Relaxed structures: I4/mmm In(001) on I4/mmm ZrAl3(101)

10 cells of In(001) on 3 of ZrAl3(101), with [1-10] along [1-1-1]; the film is strained by +0.7% and −4.0% in the plane and +3.9% along its normal. The learned potential PET-MAD placed the film on the substrate, for up to three pairs of terminations. DFT then relaxed up to 6 Å on each side of the interface, with the rest of the substrate held and the rest of the film rigid, and the same atoms of each slab alone.

The interface (Al54In50Zr18), relaxed in r2SCAN+rVV10:
122
Lattice="1.997 8.8186 0 -11.9819 0 0 0 0 35.84" pbc="T T F"
Al -9.988 0.579 6.742
Al -5.994 0.579 6.742
Al -2 0.579 6.742
Al -7.989 2.384 7.131
Al -3.995 2.384 7.131
Al -0.001 2.384 7.131
Al -9.986 4.378 7.688
Al -5.992 4.378 7.688
Al -1.998 4.378 7.688
Al -7.989 6.414 8.257
Al -3.996 6.414 8.257
Al -0.002 6.414 8.257
Zr -9.986 8.648 8.68
Zr -5.992 8.648 8.68
Zr -1.998 8.648 8.68
Al -9.987 1.837 9.157
Al -5.993 1.837 9.157
Al -1.999 1.837 9.157
Zr -7.989 3.795 9.677
Zr -3.995 3.795 9.677
Zr -0.001 3.795 9.677
Al -9.984 5.993 10.134
Al -5.99 5.993 10.134
Al -1.996 5.993 10.134
Al -7.988 8.063 10.602
Al -3.994 8.063 10.602
Al 0 8.063 10.602
Al -7.992 1.347 11.112
Al -3.998 1.347 11.112
Al -0.004 1.347 11.112
Al -9.985 3.487 11.623
Al -5.991 3.487 11.623
Al -1.997 3.487 11.623
Al -7.988 5.54 12.094
Al -3.994 5.54 12.094
Al 0 5.54 12.094
Zr -9.98 7.735 12.621
Zr -5.987 7.735 12.618
Zr -1.99 7.737 12.62
Al -9.987 0.888 13.08
Al -5.987 0.888 13.076
Al -1.996 0.889 13.083
Zr -7.99 2.868 13.516
Zr -3.99 2.87 13.519
Zr -0.007 2.871 13.518
Al -1.996 5.092 14.049
Al -9.985 5.087 14.054
Al -5.981 5.081 14.052
Al -7.986 7.161 14.557
Al -3.996 7.165 14.56
Al 0.012 7.164 14.566
Al -7.981 0.431 15.021
Al -3.99 0.44 15.042
Al -0.003 0.437 15.04
Al -9.995 2.478 15.472
Al -5.977 2.471 15.471
Al -1.998 2.49 15.503
Al -7.99 4.618 15.929
Al -3.988 4.623 15.947
Al -0.016 4.63 15.941
Zr -6.005 6.832 16.542
Zr -1.998 6.851 16.526
Zr -9.948 6.837 16.556
Al -9.972 0.028 16.907
Al -5.995 0.017 16.93
Al -1.986 0.015 16.941
Zr -7.986 2.003 17.386
Zr -4.004 1.973 17.467
Zr 0.007 1.989 17.45
Al -10.042 4.142 17.716
Al -5.954 4.102 17.735
Al -1.982 4.16 17.783
In -4.017 6.164 18.681
In 0.018 6.256 18.692
In -7.982 5.704 18.806
In -6.125 8.312 19.249
In -9.736 8.322 19.306
In -2.098 8.335 19.376
In -1.972 1.572 19.729
In -6.199 1.824 19.836
In -9.789 2.062 19.763
In -3.982 3.753 20.215
In -0.186 3.939 20.328
In -6.354 5.04 21.592
In -9.63 5.143 21.647
In 0.154 7.599 21.686
In -7.799 7.848 21.696
In -4.215 7.895 21.681
In 0.151 1.46 21.911
In -2.28 5.46 21.973
In -3.876 1.442 22.154
In -8.087 2.235 22.161
In -8.795 0.081 24.4
In -1.406 0.963 24.4
In -5.999 1.845 24.4
In -10.592 2.727 24.4
In -3.204 3.608 24.4
In -7.797 4.49 24.4
In -0.408 5.372 24.4
In -5.001 6.254 24.4
In -9.594 7.136 24.4
In -2.205 8.018 24.4
In -11.092 0.515 26.804
In -3.703 1.397 26.804
In -8.296 2.279 26.804
In -0.907 3.161 26.804
In -5.5 4.043 26.804
In -10.093 4.925 26.804
In -2.705 5.807 26.804
In -7.298 6.689 26.804
In 0.091 7.57 26.804
In -4.502 8.452 26.804
In -8.796 0.079 29.222
In -1.407 0.961 29.222
In -6 1.843 29.222
In -10.593 2.725 29.222
In -3.204 3.607 29.222
In -7.797 4.489 29.222
In -0.408 5.371 29.222
In -5.002 6.253 29.222
In -9.595 7.134 29.222
In -2.206 8.016 29.222

The strained slab of I4/mmm In(001) alone (In50), relaxed in r2SCAN+rVV10:
50
Lattice="1.997 8.8186 0 -11.9819 0 0 0 0 23.04" pbc="T T F"
In -8.75 0.115 6.654
In -1.362 0.997 6.654
In -5.955 1.879 6.654
In -10.548 2.76 6.654
In -3.159 3.642 6.654
In -7.752 4.524 6.654
In -0.363 5.406 6.654
In -4.956 6.288 6.654
In -9.549 7.17 6.654
In -2.16 8.052 6.654
In -11.046 0.554 9.054
In -3.658 1.436 9.054
In -8.251 2.318 9.054
In -0.862 3.2 9.054
In -5.455 4.082 9.054
In -10.048 4.964 9.054
In -2.659 5.846 9.054
In -7.252 6.728 9.054
In 0.137 7.609 9.054
In -4.456 8.491 9.054
In -8.748 0.113 11.519
In -1.359 0.995 11.519
In -5.952 1.877 11.519
In -10.545 2.759 11.519
In -3.156 3.641 11.519
In -7.749 4.523 11.519
In -0.361 5.404 11.519
In -4.954 6.286 11.519
In -9.547 7.168 11.519
In -2.158 8.05 11.519
In -11.045 0.548 13.923
In -3.656 1.43 13.923
In -8.249 2.311 13.923
In -0.86 3.193 13.923
In -5.453 4.075 13.923
In -10.046 4.957 13.923
In -2.657 5.839 13.923
In -7.25 6.721 13.923
In 0.138 7.603 13.923
In -4.455 8.485 13.923
In -8.749 0.112 16.342
In -1.36 0.994 16.342
In -5.953 1.875 16.342
In -10.546 2.757 16.342
In -3.157 3.639 16.342
In -7.75 4.521 16.342
In -0.361 5.403 16.342
In -4.954 6.285 16.342
In -9.547 7.167 16.342
In -2.159 8.048 16.342

The interface (Al54In50Zr18), relaxed in r2SCAN+rVV10:
122
Lattice="1.997 8.8186 0 -11.9819 0 0 0 0 35.84" pbc="T T F"
Al -9.986 6.02 6.691
Al -5.992 6.02 6.691
Al -1.998 6.02 6.691
Al -7.989 7.518 7.3
Al -3.995 7.518 7.3
Al -0.001 7.518 7.3
Zr -7.989 0.673 7.659
Zr -3.995 0.673 7.659
Zr -0.001 0.673 7.659
Al -9.986 2.681 7.884
Al -5.992 2.681 7.884
Al -1.998 2.681 7.884
Zr -7.989 4.72 8.441
Zr -3.995 4.72 8.441
Zr -0.001 4.72 8.441
Al -9.986 6.909 9.192
Al -5.993 6.909 9.192
Al -1.999 6.909 9.192
Al -9.986 0.26 9.581
Al -5.992 0.26 9.581
Al -1.998 0.26 9.581
Al -7.99 2.294 9.958
Al -3.996 2.294 9.958
Al -0.002 2.294 9.958
Al -9.985 4.328 10.428
Al -5.991 4.328 10.428
Al -1.997 4.328 10.428
Al -7.99 6.424 11.005
Al -3.996 6.424 11.005
Al -0.002 6.424 11.005
Zr -9.984 8.653 11.515
Zr -5.99 8.653 11.515
Zr -1.996 8.653 11.515
Al -9.985 1.809 11.952
Al -5.991 1.809 11.952
Al -1.997 1.809 11.952
Zr -7.99 3.778 12.397
Zr -3.997 3.776 12.406
Zr -0.004 3.778 12.403
Al -9.99 5.966 12.918
Al -5.98 5.962 12.917
Al -1.997 5.965 12.927
Al -7.988 8.066 13.411
Al -3.985 8.067 13.425
Al -0.01 8.067 13.428
Al -7.982 1.366 13.922
Al -3.995 1.352 13.933
Al -0.007 1.361 13.921
Al -9.985 3.417 14.402
Al -5.994 3.406 14.412
Al -2.001 3.393 14.409
Al -7.993 5.523 14.823
Al -3.996 5.516 14.86
Al -0.014 5.518 14.854
Zr -9.983 7.726 15.343
Zr -5.986 7.724 15.341
Zr -1.999 7.717 15.393
Al -9.985 0.869 15.863
Al -5.993 0.871 15.88
Al -1.994 0.87 15.894
Zr 0.008 2.856 16.334
Zr -8.005 2.87 16.35
Zr -4.003 2.856 16.359
Al -9.98 5.104 16.674
Al -6.003 5.106 16.683
Al -1.995 5.061 16.71
Al -7.993 7.09 17.259
Al -4.059 7.097 17.341
Al 0.067 7.102 17.326
Al -7.984 0.262 17.838
Al -3.974 0.334 17.891
Al 0.011 0.294 17.861
In -6.047 2.272 18.636
In -2 2.467 18.639
In -9.932 2.198 18.671
In 0.199 4.638 18.91
In -8.021 4.755 18.88
In -4.268 4.678 18.989
In -2.006 6.685 19.468
In -7.732 8.038 19.901
In 0.416 8.465 20.105
In -4.434 8.504 20.209
In -10.77 2.574 21.494
In -1.78 2.362 21.636
In -5.559 2.89 21.57
In -5.776 6.113 21.564
In 0.418 5.64 21.741
In -8.47 4.634 21.768
In -2.849 5.121 22.002
In -3.979 0.067 22.076
In -8.172 1.155 22.23
In -9.395 8.07 22.226
In -5.903 0.733 24.51
In -10.496 1.615 24.51
In -3.107 2.496 24.51
In -7.7 3.378 24.51
In -0.311 4.26 24.51
In -4.904 5.142 24.51
In -9.497 6.024 24.51
In -2.108 6.906 24.51
In -6.701 7.788 24.51
In 0.687 8.669 24.51
In -3.606 0.285 26.914
In -8.199 1.167 26.914
In -0.811 2.049 26.914
In -5.404 2.931 26.914
In -9.997 3.813 26.914
In -2.608 4.695 26.914
In -7.201 5.576 26.914
In 0.188 6.458 26.914
In -4.405 7.34 26.914
In -8.998 8.222 26.914
In -5.903 0.731 29.333
In -10.496 1.613 29.333
In -3.108 2.495 29.333
In -7.701 3.377 29.333
In -0.312 4.258 29.333
In -4.905 5.14 29.333
In -9.498 6.022 29.333
In -2.109 6.904 29.333
In -6.702 7.786 29.333
In 0.687 8.668 29.333

The interface (Al54In50Zr18), relaxed in r2SCAN+rVV10:
122
Lattice="1.997 8.8186 0 -11.9819 0 0 0 0 35.84" pbc="T T F"
Al -7.988 2.42 6.699
Al -3.994 2.42 6.699
Al 0 2.42 6.699
Al -9.988 4.469 7.291
Al -5.994 4.469 7.291
Al -2 4.469 7.291
Al -7.99 6.419 7.809
Al -3.996 6.419 7.809
Al -0.002 6.419 7.809
Zr -9.987 8.639 8.152
Zr -5.993 8.639 8.152
Zr -1.999 8.639 8.152
Al -9.986 1.831 8.575
Al -5.992 1.831 8.575
Al -1.998 1.831 8.575
Zr -7.99 3.814 9.256
Zr -3.996 3.814 9.256
Zr -0.002 3.814 9.256
Al -9.987 5.994 9.697
Al -5.993 5.994 9.697
Al -1.999 5.994 9.697
Al -7.989 8.092 10.11
Al -3.995 8.092 10.11
Al -0.001 8.092 10.11
Al -7.99 1.34 10.61
Al -3.996 1.34 10.61
Al -0.002 1.34 10.61
Al -9.985 3.45 11.152
Al -5.991 3.45 11.152
Al -1.997 3.45 11.152
Al -7.99 5.545 11.627
Al -3.996 5.545 11.627
Al -0.002 5.545 11.627
Zr -9.985 7.735 12.132
Zr -5.991 7.735 12.132
Zr -1.997 7.735 12.132
Al -9.989 0.887 12.592
Al -5.992 0.888 12.595
Al -1.999 0.888 12.593
Zr -7.999 2.857 13.065
Zr -3.998 2.859 13.071
Zr -0.01 2.858 13.07
Al -9.988 5.067 13.582
Al -5.993 5.065 13.581
Al -1.999 5.066 13.584
Al -7.994 7.149 14.055
Al -3.997 7.164 14.058
Al -0.007 7.153 14.062
Al -7.997 0.443 14.565
Al -3.994 0.439 14.575
Al -0.018 0.434 14.575
Al -5.999 2.481 15.049
Al -10 2.494 15.053
Al -2 2.489 15.062
Al -7.997 4.616 15.466
Al -4.008 4.617 15.459
Al -0.008 4.625 15.466
Zr -9.986 6.817 16.031
Zr -5.994 6.818 15.999
Zr -2.012 6.828 16.034
Al -6.003 -0.001 16.489
Al -7.999 8.799 16.479
Al -0.01 8.788 16.532
Zr -8.02 1.984 17.002
Zr -3.999 1.984 17.016
Zr -0.012 1.962 17.026
Al -5.994 4.149 17.299
Al -10.002 4.18 17.311
Al -1.988 4.183 17.293
Al -7.982 6.037 17.938
Al -3.994 6.025 17.898
Al -0.036 6.115 17.947
In -6 8.292 18.689
In -9.936 7.992 18.802
In -2.139 8.11 18.833
In -1.974 1.361 19.328
In -6.002 1.691 19.324
In -10.084 1.438 19.382
In -0.041 3.829 19.578
In -8.191 3.807 19.717
In -3.703 3.77 19.674
In -5.873 5.796 20.094
In -0.08 6.768 20.845
In -4.375 8.182 21.445
In -9.554 8.464 21.772
In -3.525 0.484 21.932
In -8.656 1.425 22.043
In -5.637 3.148 22.042
In -10.203 4.482 21.955
In -2.712 5.516 21.95
In -0.993 2.469 22.103
In -7.563 6.183 22.347
In -1.56 0.31 24.471
In -6.153 1.192 24.471
In -10.746 2.074 24.471
In -3.357 2.956 24.471
In -7.95 3.838 24.471
In -0.561 4.72 24.471
In -5.155 5.602 24.471
In -9.748 6.483 24.471
In -2.359 7.365 24.471
In -6.952 8.247 24.471
In -3.857 0.745 26.875
In -8.45 1.627 26.875
In -1.061 2.509 26.875
In -5.654 3.39 26.875
In -10.247 4.272 26.875
In -2.858 5.154 26.875
In -7.451 6.036 26.875
In -0.062 6.918 26.875
In -4.655 7.8 26.875
In -9.249 8.682 26.875
In -1.561 0.309 29.294
In -6.154 1.191 29.294
In -10.747 2.072 29.294
In -3.358 2.954 29.294
In -7.951 3.836 29.294
In -0.562 4.718 29.294
In -5.155 5.6 29.294
In -9.748 6.482 29.294
In -2.359 7.364 29.294
In -6.952 8.245 29.294
